Relaxed surfaces of HgSn13Se26 (R-3)

Miller indices refer to the conventional cell with roughly a = 13.9 Å, c = 19.4 Å. A slab's termination, or an adsorbate's site, needn't be the most stable one. Unless it was free, the lattice is the bulk crystal's, which may come from another functional.

A (12-35) slab (4 Hg, 104 Se and 52 Sn atoms), relaxed in r2SCAN+rVV10 with the first 63 atoms held:
160
Lattice="10.2477 0 0 -0.8742 35.4532 0 0 0 27.0201" pbc="T T F"
Se 1.27 2.374 11.153
Se -0.201 14.408 11.442
Se -0.381 34.02 11.377
Sn 10.075 4.652 11.497
Sn 0.473 8.409 11.451
Sn 9.339 0.848 11.718
Se 9.135 30.302 11.726
Se 9.266 10.699 11.759
Se 8.458 26.582 11.834
Hg 8.499 16.719 11.91
Se 8.54 6.855 11.986
Se 7.863 3.135 12.094
Se 7.733 22.738 12.061
Sn 7.659 32.59 12.102
Sn 6.924 28.785 12.323
Se 6.952 19.03 12.378
Sn 6.278 25.028 12.369
Se 6.258 34.87 12.443
Se 6.214 15.216 12.6
Se 5.54 11.459 12.734
Se 5.48 31.064 12.667
Sn 5.482 21.323 12.757
Se 4.773 27.269 12.884
Se 4.877 7.71 13.003
Sn 4.745 17.506 12.981
Se 4.059 23.56 13.075
Se 4.181 3.891 13.243
Sn 4.002 13.695 13.196
Se 3.313 19.76 13.314
Se 3.437 0.131 13.438
Sn 3.375 9.945 13.376
Se 2.57 15.999 13.508
Sn 2.749 6.195 13.556
Se 1.874 12.18 13.749
Se 1.818 31.784 13.677
Sn 2.006 2.384 13.771
Se 1.103 28.074 13.868
Se 1.211 8.431 14.017
Sn 0.395 34.02 13.995
Se 0.396 24.28 14.085
Se 0.537 4.674 14.152
Se -0.381 20.473 14.308
Se 10.047 0.861 14.373
Sn 9.2 26.558 14.428
Sn -0.402 30.315 14.383
Sn 8.465 22.754 14.65
Se 9.135 16.755 14.658
Se 8.392 32.606 14.69
Hg 8.499 3.172 14.842
Se 8.458 13.035 14.765
Se 7.666 28.761 14.918
Se 7.733 9.191 14.993
Sn 7.659 19.043 15.033
Se 6.989 25.041 15.025
Se 6.952 5.483 15.31
Sn 6.278 11.481 15.3
Sn 6.924 15.238 15.255
Se 6.258 21.323 15.375
Se 6.214 1.669 15.531
Se 5.48 17.517 15.598
Sn 5.482 7.776 15.688
Se 4.666 33.365 15.666
Se 4.773 13.722 15.815
Se 0.35 30.954 6.759
Se 4.992 34.61 7.322
Se 3.908 30.924 7.516
Se 3.177 27.134 7.686
Sn 2.678 33.416 7.821
Se 2.454 23.49 7.911
Se 1.916 19.746 8.071
Se 1.18 15.956 8.187
Sn 1.777 29.314 8.185
Hg 8.787 31.367 8.335
Se -0.368 27.814 8.417
Se 0.564 12.124 8.464
Se 8.573 20.317 8.507
Se 9.144 24.072 8.563
Sn 0.949 25.647 8.639
Se -0.202 8.413 8.766
Se 7.251 12.869 8.752
Sn -0.219 18.222 8.842
Sn 0.34 21.94 8.751
Se 9.349 4.691 8.914
Sn 9.329 14.373 8.945
Se 7.912 16.628 9.03
Se 8.493 0.909 9.155
Se 5.762 5.441 9.176
Se 6.465 9.142 9.193
Sn 8.562 10.654 9.237
Sn 7.846 6.951 9.456
Se 6.945 32.532 9.505
Sn 7.057 3.245 9.61
Se 6.174 28.776 9.678
Se 5.482 25.027 9.799
Sn 5.239 35.179 9.804
Se 4.865 21.292 10.048
Se 4.846 1.923 10.068
Sn 4.691 31.019 10.059
Se 4.17 17.446 10.29
Sn 4.021 27.271 10.279
Se 3.433 13.68 10.49
Sn 3.349 23.488 10.477
Se 3.376 33.338 10.52
Sn 2.781 19.762 10.637
Se 2.485 29.539 10.725
Se 2.693 9.848 10.75
Sn 2.03 15.927 10.841
Se 1.961 6.19 10.934
Sn 1.305 12.091 11.066
Se 1.895 25.716 11.073
Se 1.194 21.939 11.217
Se 0.567 18.222 11.346
Se 4.009 29.604 15.819
Sn 4.708 3.969 15.925
Se 4.068 10.022 15.991
Se 3.325 25.794 16.034
Sn 3.969 0.135 16.138
Se 3.321 6.226 16.266
Se 2.564 22.045 16.268
Sn 2.496 31.857 16.312
Se 2.566 2.451 16.457
Se 1.851 18.34 16.506
Sn 1.863 28.098 16.482
Sn 1.116 24.31 16.7
Se 0.991 34.068 16.698
Se 1.101 14.409 16.873
Sn 0.297 20.522 16.897
Se 0.36 30.331 16.964
Se -0.337 26.582 17.101
Sn 9.238 12.955 17.239
Se 9.148 22.817 17.316
Sn -0.216 16.622 17.373
Sn 8.432 9.25 17.52
Se 8.448 18.999 17.62
Se 0.292 10.769 17.669
Sn 7.671 5.515 17.822
Se 9.05 3.258 17.88
Se 9.757 7.029 17.938
Se 6.957 11.493 17.948
Se 7.767 15.155 17.906
Hg 7.516 25.148 17.87
Sn 6.928 1.677 18.044
Sn 5.437 33.376 18.16
Se 6.202 7.767 18.306
Sn 4.765 29.659 18.346
Se 6.862 31.212 18.38
Se 7.463 34.989 18.402
Se 5.513 3.97 18.574
Sn 3.987 25.857 18.567
Se 4.752 0.163 18.743
Sn 3.269 22.083 18.805
Se 6.123 27.378 18.762
Se 3.265 31.867 18.923
Sn 2.306 18.645 19.046
Se 5.415 23.658 18.961
Se 2.559 28.096 19.113
Se 4.563 19.753 19.247
Se 1.825 24.429 19.324
Se 0.979 20.811 19.573
Se 0.82 16.82 19.874

A (3-2-12) slab (3 Hg, 78 Se and 39 Sn atoms), relaxed in r2SCAN+rVV10 with the first 43 atoms held:
120
Lattice="15.0979 0 0 -1.1868 17.1965 0 0 0 26.3741" pbc="T T F"
Se 13.203 2.39 11.025
Se 12.497 11.053 11.03
Sn 3.617 12.219 11.242
Se 10.151 4.831 11.392
Se 9.552 13.483 11.405
Sn 1.134 5.969 11.58
Se 6.43 15.862 11.62
Se 7.137 7.287 11.678
Sn 12.65 17.03 11.829
Se 4.638 1.077 11.984
Se 4.098 9.656 12.011
Sn 9.997 10.899 12.167
Se 1.599 3.445 12.317
Sn 7.602 4.764 12.415
Se 1.119 12.067 12.375
Se 13.683 5.901 12.604
Se 13.095 14.446 12.59
Sn 3.932 15.71 12.753
Se 10.631 8.343 12.97
Se 10.15 16.876 12.965
Se 8.117 2.181 13.208
Sn 1.64 9.486 13.161
Sn 14.146 3.314 13.345
Se 7.587 10.713 13.3
Se 5.143 4.56 13.585
Se 4.59 13.189 13.564
Sn 10.667 14.297 13.759
Se 2.087 6.943 13.946
Se 1.5 15.534 13.891
Sn 8.142 8.159 14.049
Hg 7.549 16.757 14.049
Se 14.785 0.784 14.206
Se 14.198 9.375 14.152
Sn 5.617 2.021 14.339
Se 11.694 3.129 14.533
Se 11.142 11.759 14.512
Se 8.698 5.605 14.797
Sn 2.139 13.004 14.752
Sn -0.453 6.833 14.937
Se 8.168 14.137 14.889
Se 5.654 7.975 15.127
Se 4.948 16.639 15.132
Sn 12.353 0.608 15.344
Se 0.661 0.256 6.739
Se 13.357 9.683 6.91
Sn 10.988 6.542 7.054
Sn 8.265 0.424 7.225
Se 2.406 7.526 7.23
Se 11.225 3.92 7.511
Se 14.293 1.816 7.641
Sn 5.223 11.161 7.588
Se 7.257 14.977 7.574
Hg 0.235 10.629 8.001
Se 10.876 12.611 7.963
Se 8.543 6.416 8.26
Se 2.892 2.878 8.395
Sn 2.391 5.335 8.419
Se 5.892 0.333 8.575
Se 5.671 8.844 8.677
Se 2.598 11.164 8.748
Sn -0.965 15.914 8.71
Sn 11.572 10.227 8.763
Sn 9.279 3.942 9.139
Se -0.064 5.194 9.276
Se -0.521 13.512 9.255
Sn 5.465 15.015 9.35
Se 11.976 7.591 9.438
Se 11.634 16.114 9.371
Se 9.474 1.286 9.615
Sn 3.267 8.596 9.606
Sn 0.583 2.601 9.796
Se 9.05 9.926 9.77
Se 5.924 12.404 9.946
Se 6.691 3.787 9.964
Sn 11.978 13.527 10.132
Se 2.972 14.701 10.351
Se 3.657 6.089 10.571
Sn 9.605 7.415 10.561
Se 1.223 0.074 10.704
Se 0.738 8.549 10.731
Sn 7.075 1.278 10.811
Se 3.063 1.905 15.274
Se 2.593 10.455 15.508
Sn 8.739 11.587 15.692
Se -0.474 12.791 15.706
Se 0.023 4.3 15.811
Sn 6.24 5.333 16.068
Se 12.208 6.645 16.19
Se 11.624 15.256 16.195
Sn 2.365 16.658 16.339
Se 9.083 9.065 16.524
Se 9.951 0.462 16.589
Sn 0.06 10.303 16.614
Se 6.654 2.81 16.662
Sn 12.62 4.015 16.763
Se 6.168 11.726 16.925
Se 2.955 14.027 17.144
Sn 9.138 15.026 17.15
Se 0.783 7.682 17.213
Sn 6.566 9.212 17.171
Se 3.911 5.337 17.286
Se -0.123 16.504 17.316
Sn 3.892 2.81 17.611
Se 13.403 1.587 17.665
Sn 0.427 14.117 17.746
Se 12.818 10.044 17.922
Se 9.848 12.533 17.997
Se 7.659 6.188 18.209
Sn 13.515 7.659 18.214
Se 10.656 4.053 18.365
Se 4.612 0.472 18.507
Se 1.384 10.995 18.829
Se 7.308 15.11 18.89
Sn 11.006 1.503 18.97
Se 1.861 2.641 19.231
Se 6.212 7.731 19.184
Hg 0.406 4.615 19.346
Sn 7.481 12.499 19.327
Se -0.019 12.603 19.733
Se 13.683 6.152 20.192

A (01-11) slab (4 Hg, 104 Se and 52 Sn atoms), relaxed in r2SCAN+rVV10 with the first 55 atoms held:
160
Lattice="13.8605 0 0 -6.9302 22.6469 0 0 0 27.6392" pbc="T T F"
Se 7.476 12.686 11.594
Se 7.971 16.585 11.586
Sn 4.321 3.444 11.654
Se 6.93 8.879 11.785
Se 6.44 5.046 11.922
Sn -3.703 18.199 11.86
Se 5.851 1.194 12.04
Sn 9.085 10.512 12.078
Se -1.615 19.956 12.222
Sn 8.025 2.826 12.299
Se -2.106 16.118 12.357
Se -2.727 12.273 12.461
Se 10.685 8.407 12.576
Sn 0 17.812 12.65
Se 10.106 4.57 12.723
Se 9.657 0.705 12.838
Se 2.106 19.506 12.942
Sn -1.094 10.151 13
Se 1.615 15.668 13.077
Sn 11.706 2.465 13.221
Se 1.079 11.783 13.259
Se 0.49 7.931 13.377
Sn 3.703 17.426 13.439
Se 0 4.098 13.515
Sn 2.609 9.534 13.645
Se 13.315 0.292 13.705
Se 5.889 19.039 13.713
Se 5.316 15.251 13.926
Sn 1.611 1.966 14.019
Se 4.771 11.204 13.965
Se 4.255 7.417 14.162
Sn 7.474 16.921 14.248
Se 3.768 3.559 14.325
Hg 6.93 12.977 14.346
Sn 6.387 9.033 14.445
Se -3.768 22.396 14.367
Se -4.255 18.538 14.531
Sn 5.319 1.341 14.673
Se 9.09 14.751 14.727
Se 8.544 10.703 14.766
Se 7.476 3.016 14.987
Se 7.971 6.915 14.979
Sn -2.609 16.421 15.047
Se 0 21.857 15.178
Sn 10.157 8.529 15.253
Se -0.49 18.023 15.315
Se -1.079 14.171 15.433
Sn 9.085 0.842 15.471
Se -1.615 10.287 15.615
Se 11.755 6.448 15.75
Sn 1.094 15.803 15.692
Se 11.134 2.603 15.854
Sn 0 8.142 16.043
Se 3.754 21.385 15.969
Se 3.176 17.547 16.116
Se -0.749 12.709 5.824
Hg -1.183 10.386 6.636
Se -2.292 8.213 6.914
Sn 1.858 21.274 7.014
Se 4.152 22.624 7.06
Se 2.911 14.824 7.166
Se -6.057 21.731 7.377
Se 11.63 4.429 7.473
Sn 0.979 13.25 7.546
Se 1.61 7.174 7.571
Se 3.283 19.011 7.636
Sn -0.808 6.473 8.023
Se 2.346 11.154 8.001
Se 6.591 14.492 8.06
Sn 5.333 20.663 8.136
Hg 1.221 1.374 8.228
Se 1.193 3.842 8.181
Se 5.421 6.859 8.312
Sn 4.449 13.1 8.42
Se 6.977 18.527 8.386
Se -2.495 21.483 8.392
Se 5.921 10.856 8.612
Se -3.567 13.877 8.656
Sn 3.301 5.487 8.757
Sn -4.645 20.075 8.901
Se 4.858 3.282 8.968
Sn 8.059 12.573 9.035
Se -3.124 17.94 9.236
Sn 6.96 5.023 9.387
Se 9.62 10.309 9.45
Se 9.027 6.548 9.473
Se 8.56 2.789 9.601
Sn -1.034 19.831 9.701
Se 1.145 21.423 9.726
Sn -2.227 12.086 9.917
Se 0.029 13.719 9.927
Se 0.52 17.667 9.894
Sn 10.639 4.526 9.965
Se -0.561 9.991 10.173
Sn 2.676 19.278 10.281
Se 12.272 2.328 10.531
Se -1.069 6.216 10.596
Sn 1.619 11.522 10.627
Se 4.243 17.126 10.748
Se 4.891 20.947 10.676
Sn 0.499 3.976 10.889
Se 3.77 13.217 10.947
Se 3.179 9.346 10.987
Sn 6.405 18.713 11.094
Se 2.13 1.821 11.296
Se 2.685 5.621 11.287
Sn 5.323 10.957 11.299
Se -5.285 20.428 11.392
Se 2.696 13.674 16.162
Sn 12.767 0.502 16.325
Se 2.124 9.809 16.315
Se 1.558 5.974 16.447
Se 1.046 2.174 16.628
Sn 4.779 15.463 16.626
Se -6.394 20.953 16.688
Sn 3.731 7.683 16.837
Se 6.941 17.091 16.906
Sn 2.662 0.035 16.993
Se 5.888 9.304 17.089
Se 6.351 13.265 17.078
Se 5.251 5.427 17.159
Se 4.849 1.519 17.375
Se -2.772 20.41 17.442
Sn 8.532 14.955 17.483
Sn 7.405 7.091 17.684
Se 9.179 4.974 17.756
Se -3.135 16.512 17.806
Se -3.799 12.804 17.958
Sn -1.562 14.317 17.974
Sn -0.507 21.922 17.96
Se 9.591 8.713 18.054
Se 8.534 0.975 18.251
Sn 11.269 6.681 18.309
Se 0.548 16.041 18.352
Se 1.118 19.896 18.372
Sn 3.201 21.407 18.5
Se -0.53 8.42 18.662
Sn 2.075 13.817 18.724
Se 12.187 0.588 18.969
Sn 1.057 6.184 19.026
Se -0.174 12.542 19.18
Se 4.161 15.571 19.245
Sn 6.905 21.085 19.241
Se 3.138 7.832 19.445
Hg 7.812 3.909 19.542
Se -1.218 4.939 19.548
Se 1.941 0.333 19.626
Sn 5.721 13.35 19.642
Se 4.777 19.66 19.613
Sn 4.734 5.485 19.747
Se 3.513 12.007 19.859
Sn -3.419 20.937 19.905
Se 2.446 4.3 20.092
Se 7.804 15.175 20.05
Se 6.731 7.159 20.196
Se -5.33 19.391 20.505
Se 7.191 11.53 20.636
Se -1.238 21.893 20.606
Sn 9.364 13.022 20.692
Se 5.815 3.349 20.827

A (21-34) slab (4 Hg, 104 Se and 52 Sn atoms), relaxed in r2SCAN+rVV10:
160
Lattice="10.2477 0 0 -1.7485 31.5173 0 0 0 27.6435" pbc="T T F"
Se 7.339 24.206 6.886
Se 6.535 3.659 7.089
Se 3.07 29.054 7.202
Se 8.806 3.231 7.258
Sn 0.469 11.145 7.257
Se 2.021 8.916 7.642
Se -0.788 29.81 7.616
Sn 3.869 16.827 7.715
Se 8.618 9.641 7.859
Se 5.406 14.586 8.014
Se -0.891 26.141 8.047
Se 8.917 20.212 8.314
Sn 0.982 28.021 8.298
Se 1.772 15.336 8.377
Sn 7.349 22.342 8.399
Se 2.662 25.511 8.542
Se 5.926 31.433 8.542
Hg 7.602 28.526 8.635
Se 1.265 5.463 8.803
Sn -0.177 7.778 8.769
Se 5.281 20.917 8.834
Sn 6.033 1.913 8.872
Se 4.732 11.204 9.128
Sn 3.216 13.452 9.267
Se 3.931 0.699 9.436
Se 7.888 6.343 9.386
Se 8.311 16.768 9.413
Sn 0.419 24.45 9.538
Sn 3.752 30.04 9.526
Sn 6.797 18.995 9.65
Se 1.706 22.12 9.646
Sn 9.321 4.109 9.71
Se 1.105 11.924 9.872
Se 5.49 27.788 9.87
Se 0.5 1.761 10.072
Sn 2.715 9.772 10.105
Se 4.656 17.575 10.302
Se 4.147 7.47 10.433
Sn 6.21 15.34 10.449
Se 8.423 23.201 10.631
Se 7.686 13.044 10.684
Sn -0.398 20.884 10.795
Se 1.75 28.658 10.775
Se 1.061 18.607 10.882
Se 7.165 2.887 10.981
Sn 3.14 26.338 10.958
Sn 8.583 0.528 11.118
Se 0.532 8.449 11.206
Se 4.719 24.141 11.182
Sn 1.989 6.12 11.346
Se 8.341 29.771 11.452
Se 3.401 3.85 11.609
Sn 5.465 11.848 11.746
Se 4.009 14.107 11.656
Se 6.91 9.518 11.935
Sn 9.206 17.291 11.936
Hg 8.311 7.085 11.951
Se 7.722 19.636 11.984
Se 0.992 25.158 12.006
Se 0.379 15.006 12.149
Se 4.654 30.745 12.065
Sn 2.548 22.854 12.2
Se -0.215 4.793 12.291
Sn 6.146 28.511 12.404
Se 4.053 20.637 12.482
Sn 1.256 2.483 12.567
Se 3.29 10.491 12.687
Se 7.61 26.23 12.696
Se 2.684 0.227 12.962
Sn 4.707 8.233 12.978
Se 7.019 16.055 13.012
Se 6.149 5.895 13.204
Sn 8.452 13.714 13.17
Se 0.407 21.625 13.26
Se -0.392 11.424 13.377
Sn 1.917 19.332 13.415
Se 3.968 27.199 13.353
Se 9.257 1.295 13.616
Se 3.343 17.026 13.747
Sn 5.432 24.892 13.656
Se 2.534 6.908 13.896
Se 6.867 22.639 14.028
Sn -1.304 30.559 13.988
Sn 3.96 4.603 14.228
Se 6.269 12.51 14.267
Se 0.16 28.252 14.29
Se 5.469 2.31 14.383
Se -0.272 18.039 14.44
Sn 7.673 10.22 14.474
Se 9.105 7.879 14.632
Sn 1.17 15.701 14.666
Se 3.193 23.707 14.682
Se 6.766 29.221 14.947
Se 2.587 13.443 14.956
Sn 4.621 21.451 15.077
Se 1.824 3.297 15.162
Sn 8.23 26.94 15.239
Sn 3.328 1.08 15.444
Se 6.092 19.141 15.353
Se 5.497 8.928 15.494
Se -0.526 24.707 15.579
Se 3.137 30.294 15.638
Se 8.403 4.298 15.66
Sn 6.919 6.643 15.708
Se 9.214 14.416 15.709
Hg 7.814 16.849 15.693
Sn 0.412 12.087 15.897
Se 1.868 9.827 15.988
Se 2.476 20.084 16.035
Se 6.035 25.68 16.191
Sn 3.888 17.814 16.298
Se 5.345 15.485 16.438
Sn 7.541 23.406 16.525
Se -0.591 31.31 16.462
Se 8.959 21.048 16.663
Sn 0.988 29.113 16.686
Sn 6.274 3.05 16.849
Se 4.815 5.327 16.762
Se 2.378 26.794 16.868
Se 7.701 0.733 17.012
Se 8.438 10.89 16.96
Sn -0.333 8.594 17.195
Se 1.729 16.464 17.211
Se 1.22 6.359 17.341
Sn 3.162 14.162 17.538
Se 5.376 22.173 17.572
Se 4.771 12.01 17.771
Se -1.362 27.664 17.773
Sn 6.803 19.825 17.934
Se 4.171 1.815 17.998
Sn 9.327 4.939 17.994
Sn 0.376 25.412 18.118
Sn 3.709 31.001 18.105
Se 7.813 7.166 18.231
Se 1.946 23.235 18.208
Se 8.237 17.592 18.258
Sn 2.66 10.482 18.377
Se 1.145 12.73 18.516
Se 0.596 3.017 18.81
Se 4.611 18.471 18.841
Sn -0.157 22.021 18.771
Sn 6.054 16.156 18.875
Hg 6.773 26.925 19.009
Se 8.45 24.019 19.102
Se 1.466 29.941 19.102
Sn 8.776 1.592 19.244
Se 7.207 3.722 19.329
Se 4.104 8.598 19.267
Sn 3.146 27.431 19.345
Se 0.47 9.348 19.63
Se 5.019 29.311 19.596
Se 7.506 14.293 19.784
Sn 2.008 7.108 19.929
Se 3.855 15.018 20.001
Se 4.916 25.642 20.027
Sn 5.407 12.789 20.387
Se 7.318 20.703 20.386
Se 1.058 26.398 20.442
Se -0.658 20.276 20.554
Se 7.037 31.245 20.757

A (11-23) slab (3 Hg, 78 Se and 39 Sn atoms), relaxed in r2SCAN+rVV10 with the first 71 atoms held:
120
Lattice="10.2477 0 0 -0.8742 22.1015 0 0 0 31.0545" pbc="T T F"
Se 9.135 18.527 11.538
Se 7.132 1.048 11.643
Sn 7.659 20.844 11.607
Se 4.181 5.589 11.842
Sn 2.749 7.914 11.847
Se 1.211 10.191 12.007
Se 8.458 14.854 12.138
Sn 6.924 17.102 12.331
Se 5.48 19.406 12.369
Se 3.437 1.887 12.534
Sn 2.006 4.165 12.565
Se 0.537 6.485 12.639
Se 7.733 11.074 12.873
Sn 6.278 13.385 12.874
Se 4.773 15.674 13.087
Sn 1.269 0.412 13.293
Se 1.818 20.254 13.275
Se 10.047 2.735 13.364
Hg 8.499 5.088 13.522
Se 6.952 7.44 13.68
Sn 5.482 9.764 13.75
Se 4.059 12.023 13.769
Se 1.103 16.603 13.956
Sn -0.402 18.892 14.169
Se 8.392 21.203 14.17
Se 6.214 3.69 14.405
Sn 4.745 6.01 14.479
Se 3.313 8.288 14.51
Se 0.396 12.87 14.674
Sn 9.2 15.175 14.713
Se 7.666 17.423 14.906
Se 4.666 22.086 15.036
Sn 4.002 2.262 15.197
Se 2.57 4.587 15.201
Se 9.867 9.127 15.401
Sn 8.465 11.433 15.437
Se 6.989 13.75 15.506
Se 4.003 18.405 15.8
Se 1.874 0.833 15.946
Sn 2.501 20.67 15.873
Se 9.135 5.488 16.24
Sn 7.659 7.805 16.309
Se 6.258 10.111 16.345
Se 3.307 14.652 16.545
Sn 1.875 16.977 16.549
Se 0.336 19.254 16.71
Se 8.458 1.816 16.84
Sn 6.924 4.064 17.033
Se 5.48 6.368 17.072
Se 2.563 10.95 17.236
Sn 1.132 13.228 17.268
Se -0.338 15.548 17.341
Sn 6.278 0.346 17.577
Se 6.858 20.137 17.576
Se 4.773 2.636 17.79
Se 1.818 7.216 17.977
Sn 0.395 9.475 17.996
Se 9.172 11.798 18.066
Hg 7.625 14.151 18.224
Se 6.078 16.503 18.382
Sn 4.608 18.827 18.453
Se 3.185 21.086 18.471
Se 1.103 3.564 18.659
Sn 9.846 5.854 18.872
Se 8.392 8.165 18.873
Se 5.34 12.753 19.107
Sn 3.871 15.073 19.181
Se 2.439 17.351 19.212
Sn 9.2 2.136 19.415
Se -0.478 21.934 19.377
Se 7.666 4.384 19.608
Se -0.163 17.039 7.391
Se 3.492 19.535 7.8
Se 3.496 15.322 7.872
Sn 2.144 17.415 8.319
Hg 8.611 18.715 8.446
Se 2.476 11.212 8.564
Sn 0.772 13.389 8.7
Se 6.938 20.494 8.982
Se 2.021 7.534 9.29
Se 9.014 11.732 9.274
Se 8.67 8.079 9.405
Sn 0.382 9.788 9.561
Se 6.263 16.683 9.71
Sn 4.9 18.875 9.848
Se 1.189 3.77 9.931
Sn -0.155 6.093 10.137
Se 5.502 13.034 10.301
Sn 3.953 15.219 10.511
Se 7.909 4.613 10.618
Se 0.466 0.112 10.665
Se 2.598 17.586 10.841
Sn 9.224 2.379 10.941
Se 4.869 9.36 11.099
Sn 3.331 11.6 11.127
Se 1.829 13.84 11.287
Se 4.682 9.08 19.703
Sn 3.087 11.355 19.893
Se 1.707 13.676 19.927
Sn 7.694 20.561 19.998
Se 7.026 0.669 20.245
Se 3.901 5.424 20.249
Sn 2.446 7.725 20.496
Se 0.966 9.954 20.649
Se 8.907 18.395 20.828
Sn 6.798 16.901 20.866
Se 5.342 19.16 21.016
Se 8.193 14.623 21.145
Sn 1.653 4.042 21.305
Se 0.344 6.329 21.446
Sn 6.072 13.099 21.591
Se 4.673 15.428 21.834
Se 9.98 2.544 21.994
Sn 5.397 9.421 22.19
Se 7.465 10.982 22.245
Se 3.884 11.701 22.487
Sn 4.494 5.921 22.699
Se 6.702 7.159 22.827
Se 3.148 8.114 23.129
Se 3.169 3.934 23.525

A (11-23) slab (5 Hg, 130 Se and 65 Sn atoms), relaxed in r2SCAN+rVV10 with the first 71 atoms held:
200
Lattice="10.2477 0 0 -0.8742 22.1015 0 0 0 40.4592" pbc="T T F"
Se 9.135 5.488 16.24
Sn 7.659 7.805 16.309
Se 6.258 10.111 16.345
Se 3.307 14.652 16.545
Sn 1.875 16.977 16.549
Se 0.336 19.254 16.71
Se 8.458 1.816 16.84
Sn 6.924 4.064 17.033
Se 5.48 6.368 17.072
Se 2.563 10.95 17.236
Sn 1.132 13.228 17.268
Se -0.338 15.548 17.341
Sn 6.278 0.346 17.577
Se 6.858 20.137 17.576
Se 4.773 2.636 17.79
Se 1.818 7.216 17.977
Sn 0.395 9.475 17.996
Se 9.172 11.798 18.066
Hg 7.625 14.151 18.224
Se 6.078 16.503 18.382
Sn 4.608 18.827 18.453
Se 3.185 21.086 18.471
Se 1.103 3.564 18.659
Sn 9.846 5.854 18.872
Se 8.392 8.165 18.873
Se 5.34 12.753 19.107
Sn 3.871 15.073 19.181
Se 2.439 17.351 19.212
Sn 9.2 2.136 19.415
Se -0.478 21.934 19.377
Se 7.666 4.384 19.608
Se 4.666 9.047 19.739
Sn 3.127 11.325 19.899
Se 1.696 13.65 19.904
Se 8.992 18.19 20.103
Sn 7.591 20.496 20.139
Se 6.989 0.712 20.208
Se 4.003 5.367 20.502
Sn 2.501 7.632 20.575
Se 1 9.896 20.649
Se 8.261 14.551 20.943
Sn 6.785 16.868 21.011
Se 5.383 19.174 21.047
Se 3.307 1.613 21.247
Sn 1.875 3.938 21.251
Se 0.336 6.216 21.412
Se 7.584 10.879 21.543
Sn 6.05 13.127 21.736
Se 4.606 15.431 21.774
Se 1.689 20.013 21.939
Sn 1.132 0.19 21.97
Se 9.91 2.51 22.044
Se 6.858 7.098 22.278
Sn 5.404 9.409 22.279
Se 3.899 11.699 22.492
Se 0.944 16.279 22.68
Sn -0.48 18.538 22.698
Se 8.298 20.861 22.769
Hg 7.625 1.112 22.927
Se 6.078 3.465 23.084
Sn 4.608 5.788 23.155
Se 3.185 8.047 23.174
Se 0.229 12.627 23.361
Sn 8.972 14.917 23.574
Se 7.517 17.228 23.575
Se 4.466 21.816 23.809
Sn 3.871 2.035 23.883
Se 2.439 4.313 23.915
Se 9.769 8.895 24.079
Sn 8.326 11.199 24.117
Se 6.792 13.447 24.31
Se -0.094 17.034 7.326
Se 3.574 19.509 7.729
Se 3.51 15.281 7.839
Sn 2.204 17.409 8.273
Hg 8.677 18.706 8.379
Se 2.367 11.182 8.654
Sn 0.729 13.415 8.754
Se 7.029 20.496 8.919
Se 1.928 7.577 9.395
Se 8.958 11.814 9.446
Se 8.576 8.133 9.647
Se 6.312 16.677 9.649
Sn 0.279 9.838 9.753
Sn 4.984 18.891 9.784
Se 1.155 3.827 10.052
Sn -0.186 6.167 10.324
Se 5.466 12.991 10.273
Sn 3.98 15.218 10.466
Se 0.531 0.18 10.747
Se 7.886 4.631 10.696
Se 2.646 17.592 10.788
Sn 9.282 2.43 11.102
Se 4.83 9.392 11.111
Sn 3.261 11.615 11.177
Se 1.829 13.889 11.307
Se 7.158 1.021 11.414
Se 9.155 18.594 11.495
Sn 7.699 20.931 11.573
Se 4.139 5.612 11.867
Sn 2.757 7.953 11.923
Se 8.5 14.835 12.093
Se 1.166 10.155 12.197
Sn 7.014 17.089 12.257
Se 5.474 19.484 12.276
Se 3.396 1.902 12.553
Sn 2.009 4.187 12.663
Se 0.529 6.502 12.829
Sn 6.303 13.362 12.818
Se 7.743 11.054 12.863
Se 4.829 15.671 13.003
Se 1.815 20.275 13.277
Sn 1.269 0.419 13.373
Hg 8.356 5.102 13.427
Se 10.063 2.78 13.576
Se 6.937 7.453 13.669
Sn 5.476 9.808 13.758
Se 4.062 12.065 13.754
Se 1.091 16.612 13.95
Sn -0.38 18.895 14.139
Se 8.402 21.178 14.177
Se 6.207 3.686 14.401
Sn 4.758 6.017 14.506
Se 3.334 8.296 14.56
Se 0.399 12.87 14.669
Sn 9.202 15.161 14.71
Se 7.677 17.458 14.839
Se 4.665 22.077 15.028
Sn 4.004 2.249 15.224
Se 2.589 4.599 15.261
Se 9.863 9.13 15.405
Sn 8.464 11.436 15.438
Se 6.985 13.761 15.472
Se 4.004 18.399 15.788
Sn 2.511 20.657 15.891
Se 1.879 0.826 15.996
Se 3.814 18.124 24.499
Se 1.706 0.6 24.617
Sn 2.271 20.379 24.607
Se 8.951 5.166 24.748
Sn 7.556 7.481 24.834
Se 6.117 9.794 24.939
Se 3.12 14.447 25.174
Sn 1.629 16.734 25.279
Se 0.121 18.979 25.357
Se 8.28 1.489 25.644
Sn 6.775 3.813 25.704
Se 5.375 6.123 25.753
Se 2.431 10.68 25.893
Sn 1.001 13.031 25.923
Se -0.529 15.286 26.125
Se 6.732 19.917 26.35
Sn 6.091 0.042 26.468
Se 4.629 2.368 26.471
Se 1.68 6.98 26.555
Sn 0.255 9.262 26.632
Se 9.055 11.589 26.752
Se 5.943 16.117 26.858
Sn 4.577 18.502 27.092
Se 3.053 20.739 27.239
Se 0.887 3.245 27.26
Sn 9.725 5.499 27.31
Se 8.302 7.83 27.47
Se 5.222 12.497 27.608
Hg 6.911 10.191 27.746
Sn 3.716 14.871 27.804
Se 2.337 17.131 27.892
Se -0.58 21.677 28.169
Sn 8.931 1.831 28.269
Se 7.515 4.174 28.275
Se 4.491 8.747 28.321
Sn 3.016 11.1 28.489
Se 1.611 13.368 28.599
Se 8.915 17.871 28.808
Se 3.829 5.087 28.991
Sn 7.582 20.122 29.042
Se 6.831 0.341 29.051
Sn 2.248 7.36 29.178
Se 0.874 9.684 29.277
Sn 6.824 16.457 29.295
Se 3.051 1.462 29.598
Se 5.351 18.693 29.737
Sn 1.588 3.742 29.774
Se 0.128 5.97 29.968
Sn 5.946 12.864 30.102
Se 8.079 14.311 30.076
Se 4.529 15.133 30.352
Se 7.357 10.601 30.511
Sn 0.819 0.104 30.749
Se 9.743 2.378 30.817
Sn 5.212 9.056 30.823
Se 3.845 11.413 31.106
Sn 4.557 5.424 31.475
Se 6.633 6.967 31.479
Se 8.344 20.64 31.539
Se 3.054 7.711 31.774
Sn 3.672 1.979 32.031
Se 5.882 3.196 32.154
Se 2.311 4.154 32.43
Se 1.515 22.083 32.903
